Relaxed surfaces of MnCo3Ga4 (P4/mmm)

Miller indices refer to the conventional cell with roughly a = 2.8 Å, c = 12.4 Å. A slab's termination, or an adsorbate's site, needn't be the most stable one. Unless it was free, the lattice is the bulk crystal's, which may come from another functional.

A (001) slab with Co4Ga8 beyond the crystal's formula (Co10Ga16Mn2, net moment 4 μB), relaxed in r2SCAN:
28
Lattice="2.8872 0 0 0 5.7744 0 0 0 34.3567" pbc="T T F"
Ga 1.444 1.291 7.252
Ga 1.444 4.483 7.252
Co 0 2.887 8.441
Ga 1.444 1.433 9.917
Ga 1.444 4.341 9.917
Co 0 0 11.317
Co 0 2.887 11.318
Ga 1.444 1.44 12.724
Ga 1.444 4.334 12.724
Co 0 2.887 14.139
Co 0 0 14.155
Ga 1.444 1.445 15.52
Ga 1.444 4.33 15.52
Mn 0 0 17.178
Mn 0 2.887 17.178
Ga 1.444 1.445 18.837
Ga 1.444 4.33 18.837
Co 0 0 20.202
Co 0 2.887 20.218
Ga 1.444 1.44 21.632
Ga 1.444 4.334 21.632
Co 0 0 23.04
Co 0 2.887 23.038
Ga 1.444 1.433 24.44
Ga 1.444 4.341 24.44
Co 0 2.887 25.916
Ga 1.444 1.291 27.105
Ga 1.444 4.483 27.105

A (001) slab with Ga4 beyond the crystal's formula (Co6Ga12Mn2, net moment 4.9 μB), relaxed in r2SCAN:
20
Lattice="2.8872 0 0 0 5.7744 0 0 0 28.7813" pbc="T T F"
Ga 1.444 1.598 7.231
Ga 1.444 4.177 7.231
Co 0 0 8.404
Ga 1.444 1.443 9.902
Ga 1.444 4.332 9.902
Co 0 0 11.323
Co 0 2.887 11.298
Ga 1.444 1.454 12.701
Ga 1.444 4.32 12.701
Mn 0 0 14.371
Mn 0 2.887 14.41
Ga 1.444 1.433 16.08
Ga 1.444 4.341 16.08
Co 0 0 17.483
Co 0 2.887 17.459
Ga 1.444 1.444 18.88
Ga 1.444 4.33 18.88
Co 0 2.887 20.378
Ga 1.444 1.289 21.55
Ga 1.444 4.485 21.55

A (001) slab with Co3Ga4 beyond the crystal's formula (Co6Ga8Mn, net moment 0.7 μB), relaxed in r2SCAN:
15
Lattice="2.8872 0 0 0 2.8872 0 0 0 34.3567" pbc="T T F"
Ga 1.444 1.444 7.122
Co 0 0 8.463
Ga 1.444 1.444 9.904
Co 0 0 11.322
Ga 1.444 1.444 12.725
Co 0 0 14.141
Ga 1.444 1.444 15.516
Mn 0 0 17.178
Ga 1.444 1.444 18.841
Co 0 0 20.215
Ga 1.444 1.444 21.632
Co 0 0 23.035
Ga 1.444 1.444 24.453
Co 0 0 25.894
Ga 1.444 1.444 27.235

A (001) slab with Co3Ga2Mn beyond the crystal's formula (Co12Ga14Mn4, net moment 17 μB), relaxed in r2SCAN:
30
Lattice="4.0831 0 0 0 4.0831 0 0 0 34.3567" pbc="T T F"
Mn 2.042 0 7.072
Ga 0 2.042 7.167
Co 0 0 8.485
Co 2.042 2.042 8.485
Ga 2.042 0 9.878
Ga 0 2.042 9.936
Co 0 0 11.337
Co 2.042 2.042 11.337
Ga 2.042 0 12.722
Ga 0 2.042 12.734
Co 0 0 14.153
Co 2.042 2.042 14.153
Ga 2.042 0 15.524
Ga 0 2.042 15.526
Mn 0 0 17.178
Mn 2.042 2.042 17.178
Ga 2.042 0 18.833
Ga 0 2.042 18.831
Co 0 0 20.204
Co 2.042 2.042 20.204
Ga 2.042 0 21.634
Ga 0 2.042 21.623
Co 0 0 23.019
Co 2.042 2.042 23.019
Ga 0 2.042 24.421
Ga 2.042 0 24.478
Co 0 0 25.871
Co 2.042 2.042 25.871
Ga 0 2.042 27.19
Mn 2.042 0 27.284

A (001) slab with Co2Ga2Mn2 beyond the crystal's formula (Co8Ga10Mn4, net moment 15 μB), relaxed in r2SCAN:
22
Lattice="4.0831 0 0 0 4.0831 0 0 0 28.7813" pbc="T T F"
Mn 2.042 0 7.087
Ga 0 2.042 7.191
Co 0 0 8.505
Co 2.042 2.042 8.505
Ga 2.042 0 9.894
Ga 0 2.042 9.96
Co 0 0 11.356
Co 2.042 2.042 11.356
Ga 2.042 0 12.73
Ga 0 2.042 12.741
Mn 0 0 14.391
Mn 2.042 2.042 14.391
Ga 0 2.042 16.04
Ga 2.042 0 16.052
Co 0 0 17.425
Co 2.042 2.042 17.425
Ga 0 2.042 18.822
Ga 2.042 0 18.887
Co 0 0 20.276
Co 2.042 2.042 20.276
Ga 0 2.042 21.591
Mn 2.042 0 21.694

A (001) slab with CoGa2Mn3 beyond the crystal's formula (Co10Ga14Mn6, net moment 17.2 μB), relaxed in r2SCAN:
30
Lattice="4.0831 0 0 0 4.0831 0 0 0 34.867" pbc="T T F"
Mn 2.042 0 6.977
Ga 0 2.042 7.145
Co 0 0 8.506
Co 2.042 2.042 8.506
Ga 2.042 0 9.835
Ga 0 2.042 9.885
Mn 0 0 11.561
Mn 2.042 2.042 11.561
Ga 2.042 0 13.229
Ga 0 2.042 13.234
Co 0 0 14.62
Co 2.042 2.042 14.62
Ga 2.042 0 16.03
Ga 0 2.042 16.03
Co 0 0 17.433
Co 2.042 2.042 17.433
Ga 2.042 0 18.837
Ga 0 2.042 18.837
Co 0 0 20.247
Co 2.042 2.042 20.247
Ga 2.042 0 21.638
Ga 0 2.042 21.633
Mn 0 0 23.306
Mn 2.042 2.042 23.306
Ga 2.042 0 25.032
Ga 0 2.042 24.982
Co 0 0 26.361
Co 2.042 2.042 26.361
Ga 0 2.042 27.722
Mn 2.042 0 27.89
